Relaxed surfaces of La2NiOsO6 (P21/c)

Miller indices refer to the conventional cell with roughly a = 5.6 Å, b = 5.6 Å, c = 9.7 Å, beta = 125.4°. A slab's termination, or an adsorbate's site, needn't be the most stable one. Unless it was free, the lattice is the bulk crystal's, which may come from another functional.

A (210) slab (20 La, 10 Ni, 60 O and 10 Os atoms, net moment 2 μB), relaxed in r2SCAN with the first 36 atoms held:
100
Lattice="9.6795 0 0 3.2623 12.0582 0 0 0 27.1039" pbc="T T F"
La 8.092 3.326 11.51
O 10.325 4.679 11.641
O 2.937 2.878 11.794
O 2.859 10.067 11.834
O 7.698 10.613 12.058
O 5.165 11.78 12.14
La 3.253 5.318 12.328
Ni 4.84 2.579 12.492
Os 11.311 8.608 12.492
La 9.689 11.899 12.657
O 7.777 5.437 12.845
O 5.243 6.603 12.926
O 6.742 2.28 13.191
O 10.083 7.15 13.151
O 9.034 0.48 13.344
O 4.194 0.895 13.514
La 1.587 1.832 13.475
Ni 9.679 5.158 13.552
La 8.092 8.485 13.629
O 5.485 9.422 13.59
Os 6.471 11.188 13.552
O 10.325 9.837 13.76
O 2.937 8.037 13.913
O 9.276 3.167 13.953
O 4.436 3.714 14.178
O 1.902 4.88 14.259
La 3.253 10.477 14.447
Os 8.048 1.709 14.612
Ni 4.84 7.738 14.612
La 6.427 4.999 14.776
O 7.777 10.595 14.964
O 5.243 11.762 15.046
O 6.821 0.25 15.27
O 6.742 7.439 15.31
O 9.034 5.638 15.463
La 11.267 6.991 15.594
O 7.887 0.222 8.053
O 5.079 1.365 8.187
La 9.798 1.49 8.63
Ni 8.292 4.236 8.731
O 10.08 4.08 8.9
O 2.537 2.218 9.099
O 3.36 8.595 9.091
O 7.255 2.735 9.169
Os 6.51 0.815 9.273
La 4.731 3.42 9.304
La 11.619 10.252 9.415
O 9.072 11.116 9.467
Ni 3.338 6.825 9.585
O 3.986 11.656 9.585
O 6.461 9.926 9.681
O 2.939 4.906 9.768
O 7.772 5.486 9.99
La 3.306 0.078 10.06
O 5.207 6.578 10.051
Os 1.635 3.479 10.331
Ni 8.167 9.588 10.465
La 9.662 6.713 10.726
O 7.84 0.43 10.768
O 5.263 1.464 10.788
O 10.061 2.056 11.006
La 4.995 8.913 11.027
O 10.049 9.119 10.976
O 2.418 7.244 11.266
O 5.504 4.227 11.438
Os 6.439 6.044 11.411
O 7.502 7.805 11.391
Ni 0.016 0.028 11.454
La 4.707 1.644 15.687
O 2.187 2.515 15.745
Os 3.238 4.284 15.708
O 4.201 6.079 15.656
Ni 9.645 10.346 15.682
O 7.109 2.93 15.918
O 9.37 1.309 16.146
O 9.298 8.369 16.154
O 4.409 8.872 16.276
O 11.532 10.14 16.343
La 9.779 3.792 16.555
Ni 1.591 0.744 16.658
Os 8.036 6.854 16.789
O 1.985 4.967 17.018
La 6.376 10.098 17.01
O 4.504 3.72 17.101
O 6.722 5.395 17.329
O 3.434 0.393 17.466
La 7.967 0.097 17.644
Ni 6.35 3.483 17.678
O 4.02 11.329 17.663
La 4.847 6.802 17.816
O 2.312 7.795 17.811
Os 3.196 9.534 17.795
O 8.838 10.824 17.776
O 9.372 6.267 18.017
O 7.094 8.072 18.026
Os 5.164 0.585 18.379
La 9.752 8.571 18.511
O 6.357 1.927 18.825
O 4.588 8.902 18.873
O 11.526 10.186 19.011

A (21-4) slab (20 La, 10 Ni, 60 O and 10 Os atoms, net moment 2 μB), relaxed in r2SCAN with the first 38 atoms held:
100
Lattice="9.692 0 0 -3.2706 12.0559 0 0 0 26.5286" pbc="T T F"
O 1.982 2.768 11.253
O 4.608 4.022 11.308
La 3.202 9.603 11.531
Ni 8.117 0.843 11.681
Os 1.635 6.871 11.681
La 0.069 4.138 11.831
O -1.337 9.719 12.054
O 1.289 10.974 12.109
O 6.135 11.389 12.279
O -0.238 6.581 12.358
O 7.182 4.723 12.464
La 4.915 6.131 12.648
Ni 3.271 3.422 12.739
O 2.336 5.27 12.688
Os 6.481 9.45 12.739
La 1.626 0.714 12.831
O 4.205 1.575 12.791
O 9.052 2.122 13.015
O 6.779 0.264 13.121
O 6.828 7.512 13.2
O 1.982 7.927 13.37
O 4.608 9.181 13.425
La 6.472 2.706 13.648
Ni -1.575 6.002 13.798
Os 1.635 12.03 13.798
La 0.069 9.298 13.948
O 1.933 2.823 14.171
O 4.559 4.077 14.226
O -0.287 4.492 14.396
O -0.238 11.74 14.475
O -2.51 9.883 14.58
O 2.336 10.429 14.805
La 4.915 11.29 14.765
Os 0.06 2.554 14.856
La 1.626 5.874 14.948
O 4.205 6.734 14.908
Ni 3.271 8.582 14.856
O -0.641 7.281 15.132
O 5.034 11.985 8.09
O 5.905 1.011 8.219
O 3.393 6.85 8.271
O 0.556 3.329 8.37
O -0.301 6.986 8.43
La 1.538 8.379 8.369
La 7.897 2.244 8.555
O 3.159 2.486 8.73
Ni 0.014 5.225 8.776
Os 3.286 11.391 8.796
O 5.839 3.759 8.896
O 3.613 9.362 9.141
La 3.532 4.841 9.211
O 1.454 10.866 9.195
O -1.297 9.625 9.293
Os 1.479 2.119 9.491
Ni 4.625 7.735 9.565
La 6.633 11.082 9.683
O 8.294 4.47 9.923
O -0.289 1.546 10.25
O 1.365 5.595 10.167
La 4.583 1.256 10.254
O 5.98 6.175 10.261
La -1.573 7.657 10.394
O 2.295 0.315 10.491
O 4.236 11.45 10.476
Os 6.474 4.299 10.582
Ni -0.033 10.448 10.598
O 1 8.458 10.679
O 5.886 8.946 10.872
O 6.795 2.344 11
O 3.509 7.15 11.081
O 0.465 0.653 15.185
O 6.794 5.367 15.254
O 7.944 1.965 15.471
O 5.273 0.936 15.615
La 6.587 7.847 15.71
Os 4.891 5.114 15.919
Ni -1.635 11.261 15.941
La 3.354 2.373 16.076
O 1.733 7.876 16.225
O -0.422 9.683 16.355
O 4.56 8.924 16.481
O 0.992 2.896 16.659
O 3.04 5.031 16.786
O 5.556 3.456 16.872
Ni 6.751 1.849 17.025
La 1.303 11.06 17.026
O 6.216 11.02 17.084
Os -0.319 7.844 17.16
O 2.626 0.459 17.28
Ni 1.168 4.6 17.402
La 7.63 4.781 17.425
O 5.476 6.263 17.465
O 0.12 6.018 17.669
Os 4.432 10.496 17.696
La 0.012 1.158 17.849
La 3.312 7.376 17.797
O 7.279 0.249 18.112
O 8.113 2.802 18.201
O 2.81 9.702 18.36
O -1.085 8.318 18.602

A (12-3) slab (20 La, 10 Ni, 60 O and 10 Os atoms, net moment 6 μB), relaxed in r2SCAN with the first 39 atoms held:
100
Lattice="9.658 0 0 3.2076 12.1394 0 0 0 26.8574" pbc="T T F"
La 4.626 9.055 11.587
O 9.658 9.549 11.636
Ni 0 0 11.838
Os 6.433 6.07 11.838
O 3.208 2.591 12.039
La 8.24 3.085 12.089
O 6.068 1.987 12.32
O 7.687 7.544 12.421
O 2.215 8.195 12.648
La 3.047 0.283 12.664
O 4.845 6.949 12.708
O 0.709 1.657 12.858
Os 1.607 3.463 12.893
O 2.505 5.268 12.927
Ni 8.04 9.532 12.893
La 9.825 6.643 13.122
O 4.206 10.869 13.137
O 11.235 12.116 13.077
O 8.392 11.52 13.364
O 6.804 4.939 13.466
La 4.632 3.841 13.696
O 9.664 4.335 13.746
Os 6.439 0.856 13.948
Ni 3.214 6.925 13.948
O 6.422 9.516 14.149
La 11.454 10.01 14.199
O 9.282 8.912 14.429
O 7.694 2.33 14.531
O 4.851 1.734 14.818
O 2.221 2.981 14.758
La 6.261 7.208 14.773
O 2.511 0.054 15.037
Ni 8.046 4.318 15.002
O 3.923 8.582 14.968
Os 4.821 10.388 15.002
La 9.831 1.428 15.232
O 4.213 5.655 15.247
O 11.241 6.902 15.187
O 8.398 6.306 15.474
O 9.5 0.958 7.927
La 4.792 1.137 8.086
O 2.684 0.228 8.165
O 4.527 5.965 8.44
O 6.988 0.159 8.57
O 8.402 6.368 8.584
La 12.436 10.865 8.606
Os 7.975 1.857 8.668
O 7.797 10.462 8.712
O 8.98 3.498 8.86
La 6.543 5.072 8.909
Ni 4.781 7.748 8.907
O 10.721 9.286 9.017
O 3.544 2.99 9.129
O 4.971 9.758 9.09
O 6.285 2.647 9.332
La 1.438 2.053 9.468
Os 6.302 11.134 9.613
La 8.442 8.332 9.739
Ni 9.452 5.236 9.787
O 3.223 7.728 10.063
O 4.369 0.487 10.321
O 6.161 7.314 10.251
La 3.057 5.384 10.382
O 8.635 1.181 10.576
O 4.821 12.105 10.626
Ni 4.761 2.6 10.734
O 10.416 6.801 10.715
Os 11.265 8.645 10.771
O 12.156 10.49 10.855
O 10.677 3.948 10.971
O 7.989 5.139 11.072
La 9.789 11.824 11.061
O 5.157 4.596 11.216
O 6.753 10.198 11.313
O 10.023 11.933 15.659
O 3.182 11.261 15.752
La 7.804 10.917 15.882
Os 9.638 7.849 16.124
Ni 3.183 1.651 16.166
O 6.497 4.329 16.335
La 1.814 4.736 16.344
O 10.96 9.365 16.642
O 9.315 3.898 16.728
O 5.275 9.777 16.838
La 6.145 1.936 17.02
O 3.997 3.43 17.009
La 3.154 8.162 17.125
O 8.207 8.776 17.111
Ni 11.372 11.343 17.098
O 1.339 2.001 17.23
Os 4.888 5.108 17.161
O 4.419 0.54 17.275
O 5.976 6.746 17.498
Ni 6.442 8.554 17.468
O 10.095 6.693 17.591
O 3.308 5.963 17.849
La 8.054 5.464 17.903
Os 9.237 2.274 17.986
O 8.569 0.544 18.269
O 7.691 3.187 18.637

A (12-2) slab (20 La, 10 Ni, 60 O and 10 Os atoms, net moment 2 μB), relaxed in r2SCAN with the first 37 atoms held:
100
Lattice="9.692 0 0 3.1507 10.7175 0 0 0 27.2985" pbc="T T F"
La 6.49 4.017 11.479
Ni 9.692 2.902 11.786
Ni 11.267 8.261 11.786
La 3.202 1.787 12.094
O 9.979 9.831 12.199
O 3.911 4.113 12.335
O 8.355 1.571 12.584
O 9.93 6.942 12.603
La 4.777 7.476 12.636
O 5.133 10.065 12.582
O 8.757 4.421 12.84
Os 6.481 0.948 12.977
Os 8.057 6.307 12.977
O 7.356 8.193 13.114
La 1.644 5.138 13.318
O 4.608 0.325 13.37
O 1.289 2.549 13.372
O 6.183 5.672 13.351
O 2.51 8.5 13.619
O 6.135 2.782 13.755
La 0.069 0.109 13.86
Ni 4.846 4.353 14.168
Ni 6.421 9.712 14.168
La 9.623 8.596 14.475
O 3.557 5.923 14.581
O 7.182 0.205 14.716
O 3.509 3.034 14.985
La 8.048 3.568 15.018
O 8.403 6.157 14.964
O 5.084 8.381 14.965
O 2.336 0.513 15.221
Os 1.635 2.399 15.358
Os 3.211 7.758 15.358
O 10.627 4.285 15.495
La 4.915 1.23 15.699
O 9.454 1.764 15.732
O 7.71 9.359 15.753
La 4.964 4.837 7.872
O 5.103 7.014 7.89
O 9.892 4.157 8.009
O 11.308 9.685 8.059
O 5.566 0.123 8.169
O 7.349 5.335 8.23
O 8.874 1.764 8.269
Os 8.093 3.572 8.46
Os 9.596 9.303 8.484
La 1.398 2.15 8.573
O 4.405 10.456 8.725
O 6.167 3.036 8.798
O 2.707 5.613 8.855
La 3.376 8.15 8.938
O 8.19 8.115 8.899
Ni 6.496 6.93 9.329
Ni 4.971 1.548 9.362
La 9.692 5.886 9.645
O 3.53 3.107 9.676
O 10.608 7.985 9.767
La 8.124 0.643 10.199
O 5.077 5.475 10.211
O 3.542 0.3 10.259
O 8.349 3.112 10.332
Os 3.229 4.874 10.544
O 5.538 8.343 10.48
Os 4.832 10.241 10.578
O 0.949 1.432 10.757
O 1.372 4.298 10.987
O 7.709 6.406 11.002
O 2.969 9.558 11.001
La 7.899 9.165 11.085
O 5.789 1.643 11.22
O 2.853 6.583 11.459
O 11.04 7.137 15.701
O 5.757 4.594 16.044
O 12.471 9.6 16.171
La 6.6 6.998 16.302
Ni 9.693 5.897 16.527
Ni 8.1 0.559 16.608
La 3.209 4.654 16.877
O 6.811 2.198 17.012
O 3.867 6.938 17.056
O 8.218 4.625 17.184
O 2.092 2.27 17.429
O 8.782 7.718 17.356
La 4.474 10.447 17.601
O 9.972 10.128 17.678
Os 7.979 9.571 17.769
Os 6.387 4.054 17.865
O 6.112 8.803 17.948
La 11.27 7.987 18.007
O 10.94 5.454 18.102
Ni 3.786 1.495 18.286
O 4.665 3.274 18.313
La 9.715 3.361 18.381
O 9.063 1.05 18.477
O 5.967 5.805 18.489
Ni 4.833 7.464 18.673
O 3.478 8.745 19.047
O 4.609 0.092 19.205
La 6.855 1.152 19.238
O 7.421 3.375 19.401
